Relaxed structures: bilayer SbPO4

The layers stand free in vacuum.

One layer alone (8 O, 2 P and 2 Sb atoms), relaxed in r2SCAN+rVV10:
12
Lattice="4.7646 0 0 0 6.7237 0 0 0 22.68" pbc="T T F"
Sb 4.343 5.043 12.33
O 4.491 0.443 12.539
O 4.491 2.919 12.539
O 1.446 5.043 13.024
P 4.101 1.681 13.316
O 2.566 1.681 13.609
O 3.591 5.043 14.178
P 2.056 5.043 14.47
O 4.711 1.681 14.763
O 1.666 3.805 15.248
O 1.666 6.28 15.248
Sb 1.815 1.681 15.456
